Relaxed structures: Sc3GeS2

In Sc3GeS2, one Ge atom in 4 was replaced by Co or Bi. All runs used one cell of 24 atoms, in which the atoms and the lattice relaxed.

Sc3GeS2 (P-3m1), relaxed in r2SCAN+rVV10:
{"group": "P-3m1", "cell": {"a": 3.747, "c": 9.236}, "sites": [["Ge", "1b", 0, 0, 0.5], ["S", "2d", "1/3", "2/3", 0.8396], ["Sc", "1a", 0, 0, 0], ["Sc", "2d", "1/3", "2/3", 0.3324]]}

Sc3GeS2 (P-3m1), relaxed in HISS:
{"group": "P-3m1", "cell": {"a": 3.756, "c": 9.223}, "sites": [["Ge", "1b", 0, 0, 0.5], ["S", "2d", "1/3", "2/3", 0.1594], ["Sc", "1a", 0, 0, 0], ["Sc", "2d", "1/3", "2/3", 0.6644]]}

Sc3GeS2 (P-3m1), relaxed in HSE06:
{"group": "P-3m1", "cell": {"a": 3.755, "c": 9.233}, "sites": [["Ge", "1b", 0, 0, 0.5], ["S", "2d", "1/3", "2/3", 0.8401], ["Sc", "1a", 0, 0, 0], ["Sc", "2d", "1/3", "2/3", 0.3336]]}

Co substituting for Ge in Sc3GeS2 (P-3m1), 1 in 4, relaxed in r2SCAN:
24
Lattice="7.497 0.0002 0.0007 -3.7483 6.224 -0.111 0.0008 -0.1639 9.5257" pbc="T T T"
Sc -1.875 3.127 -0.056
Sc -0.002 0.056 0.008
Sc 3.747 0.012 0.085
S 3.746 4.175 1.4
S 1.849 1.103 1.531
S 5.644 1.103 1.532
S -0.001 4.125 1.475
Sc -1.882 5.261 2.954
Sc 1.88 5.262 2.961
Sc 3.746 2.133 3.086
Sc -0.003 2.107 3.203
Co 3.751 5.278 4.625
Ge 3.745 -0.021 4.717
Ge -1.973 3.244 4.751
Ge 1.966 3.239 4.752
Sc 1.635 0.762 6.08
Sc 5.842 0.772 6.092
Sc -0.002 4.079 6.35
Sc 3.745 3.925 6.656
S -0.002 1.924 7.908
S 3.751 1.819 8.002
S -1.849 5.09 7.957
S 1.845 5.09 7.958
Sc 1.873 2.962 9.469

Co substituting for Ge in Sc3GeS2 (P-3m1), 1 in 4, relaxed in PBEsol:
24
Lattice="7.4018 -0.0002 0.0003 -3.701 6.062 -0.147 0.0004 -0.2153 9.5087" pbc="T T T"
Sc -0.003 0.058 0.014
Sc 3.699 0.014 0.103
S 3.698 4.043 1.35
S -0.002 4.005 1.448
S 1.818 1.088 1.526
S 5.579 1.087 1.526
Sc -1.891 5.11 2.844
Sc 1.886 5.11 2.844
Sc 3.698 2.055 3.006
Sc -0.003 2.046 3.173
Co 3.698 5.059 4.589
Ge 3.699 -0.102 4.693
Ge -1.959 3.191 4.732
Ge 1.954 3.188 4.732
Sc 1.636 0.711 6.13
Sc 5.756 0.714 6.136
Sc -0.002 3.909 6.431
Sc 3.698 3.794 6.668
S 3.699 1.681 7.931
S -0.002 1.807 7.874
S -1.821 4.924 7.922
S 1.816 4.923 7.923
Sc -1.848 2.824 9.412
Sc 1.844 2.824 9.412

Co substituting for Ge in Sc3GeS2 (P-3m1), 1 in 4, relaxed in r2SCAN+rVV10:
24
Lattice="7.4725 -0.0006 0.0007 -3.7367 6.1891 -0.1162 0.0009 -0.1713 9.5073" pbc="T T T"
Sc -0.003 0.056 0.008
Sc 3.734 0.01 0.088
S 3.733 4.148 1.391
S 1.842 1.098 1.527
S 5.626 1.097 1.529
S -0.002 4.096 1.47
Sc -1.881 5.228 2.934
Sc 1.877 5.229 2.939
Sc 3.733 2.118 3.069
Sc -0.003 2.081 3.203
Co 3.737 5.247 4.609
Ge 3.732 -0.032 4.706
Ge -1.968 3.227 4.74
Ge 1.963 3.225 4.742
Sc 1.636 0.759 6.084
Sc 5.823 0.763 6.089
Sc -0.002 4.048 6.35
Sc 3.733 3.9 6.643
S -0.003 1.906 7.89
S -1.842 5.057 7.937
S 1.837 5.057 7.937
S 3.736 1.792 7.972
Sc -1.87 2.937 9.443
Sc 1.866 2.936 9.443

Co substituting for Ge in Sc3GeS2 (P-3m1), 1 in 4, relaxed in HISS:
24
Lattice="7.4902 0.0039 -0.0018 -3.7418 6.2141 -0.1076 -0.0024 -0.1615 9.4683" pbc="T T T"
Sc -0.002 0.055 0.013
Sc -1.872 3.125 -0.045
Sc 1.876 3.127 -0.048
Sc 3.745 0.015 0.088
S 3.747 4.175 1.391
S 1.849 1.104 1.519
S 5.639 1.104 1.521
S 0.004 4.123 1.466
Sc -1.872 5.256 2.959
Sc 1.881 5.257 2.966
Sc 3.743 2.136 3.093
Sc -0.004 2.11 3.191
Co 3.755 5.271 4.591
Ge 3.746 -0.015 4.685
Ge -1.972 3.238 4.726
Ge 1.959 3.226 4.726
Sc 1.606 0.739 5.98
Sc 5.836 0.776 6.019
Sc -0.002 4.088 6.28
Sc 3.738 3.914 6.604
S -0.002 1.924 7.871
S -1.847 5.084 7.918
S 1.843 5.085 7.917
S 3.748 1.832 7.975

Co substituting for Ge in Sc3GeS2 (P-3m1), 1 in 4, relaxed in HSE06:
24
Lattice="7.5071 0 0.0006 -3.7536 6.1348 -0.1426 0.0008 -0.2091 9.5717" pbc="T T T"
Sc -1.876 3.083 -0.072
Sc -0.003 0.055 0.012
Sc 3.752 0.01 0.105
S 3.751 4.1 1.363
S 1.847 1.097 1.533
S 5.656 1.097 1.535
S -0.001 4.068 1.462
Sc -1.925 5.19 2.922
Sc 1.92 5.191 2.925
Sc 3.751 2.103 3.071
Sc -0.003 2.086 3.211
Co 3.753 5.189 4.627
Ge 3.75 -0.072 4.732
Ge -1.978 3.213 4.769
Ge 1.972 3.21 4.77
Sc 1.598 0.67 6.059
Sc 5.894 0.676 6.068
Sc -0.002 3.97 6.424
Sc 3.751 3.808 6.686
S -0.002 1.84 7.939
S -1.85 4.98 7.981
S 1.846 4.979 7.981
S 3.755 1.736 8.052
Sc 1.873 2.873 9.499

Bi substituting for Ge in Sc3GeS2 (P-3m1), 1 in 4, relaxed in r2SCAN:
{"group": "P-3m1", "cell": {"a": 7.574, "c": 9.332}, "sites": [["Bi", "1b", 0, 0, 0.5], ["Ge", "3f", 0, 0.5, 0.5], ["S", "2d", "1/3", "2/3", 0.1542], ["S", "6i", 0.1666, 0.3332, 0.8401], ["Sc", "1a", 0, 0, 0], ["Sc", "2d", "1/3", "2/3", 0.6673], ["Sc", "3e", 0, 0.5, 0], ["Sc", "6i", 0.1754, 0.3508, 0.3225]]}

Bi substituting for Ge in Sc3GeS2 (P-3m1), 1 in 4, relaxed in PBEsol:
{"group": "P-3m1", "cell": {"a": 7.459, "c": 9.241}, "sites": [["Bi", "1b", 0, 0, 0.5], ["Ge", "3f", 0, 0.5, 0.5], ["S", "2d", "1/3", "2/3", 0.1532], ["S", "6i", 0.1667, 0.3333, 0.8395], ["Sc", "1a", 0, 0, 0], ["Sc", "2d", "1/3", "2/3", 0.6725], ["Sc", "3e", 0, 0.5, 0], ["Sc", "6i", 0.1749, 0.3497, 0.317]]}

Bi substituting for Ge in Sc3GeS2 (P-3m1), 1 in 4, relaxed in r2SCAN+rVV10:
{"group": "P-3m1", "cell": {"a": 7.548, "c": 9.3}, "sites": [["Bi", "1b", 0, 0, 0.5], ["Ge", "3f", 0, 0.5, 0.5], ["S", "2d", "1/3", "2/3", 0.1541], ["S", "6i", 0.1666, 0.3332, 0.8399], ["Sc", "1a", 0, 0, 0], ["Sc", "2d", "1/3", "2/3", 0.6679], ["Sc", "3e", 0, 0.5, 0], ["Sc", "6i", 0.1752, 0.3505, 0.3219]]}

Bi substituting for Ge in Sc3GeS2 (P-3m1), 1 in 4, relaxed in HISS:
{"group": "P-3m1", "cell": {"a": 7.566, "c": 9.272}, "sites": [["Bi", "1b", 0, 0, 0.5], ["Ge", "3f", 0, 0.5, 0.5], ["S", "2d", "1/3", "2/3", 0.1542], ["S", "6i", 0.1664, 0.3327, 0.8407], ["Sc", "1a", 0, 0, 0], ["Sc", "2d", "1/3", "2/3", 0.6647], ["Sc", "3e", 0, 0.5, 0], ["Sc", "6i", 0.1758, 0.3515, 0.3249]]}

Bi substituting for Ge in Sc3GeS2 (P-3m1), 1 in 4, relaxed in HSE06:
{"group": "P-3m1", "cell": {"a": 7.562, "c": 9.29}, "sites": [["Bi", "1b", 0, 0, 0.5], ["Ge", "3f", 0, 0.5, 0.5], ["S", "2d", "1/3", "2/3", 0.154], ["S", "6i", 0.1664, 0.3329, 0.8403], ["Sc", "1a", 0, 0, 0], ["Sc", "2d", "1/3", "2/3", 0.6668], ["Sc", "3e", 0, 0.5, 0], ["Sc", "6i", 0.1755, 0.351, 0.3228]]}
